Relaxed crystal structures

Ag2GeTeSe2 (Imm2), relaxed in r2SCAN:
{"group": "Imm2", "cell": {"a": 4.232, "b": 12.478, "c": 6.284}, "sites": [["Ag", "4d", 0, 0.3301, 0], ["Ge", "2a", 0, 0, 0.0584], ["Te", "2b", 0, 0.5, 0.2914], ["Se", "4d", 0, 0.1605, 0.2517]]}
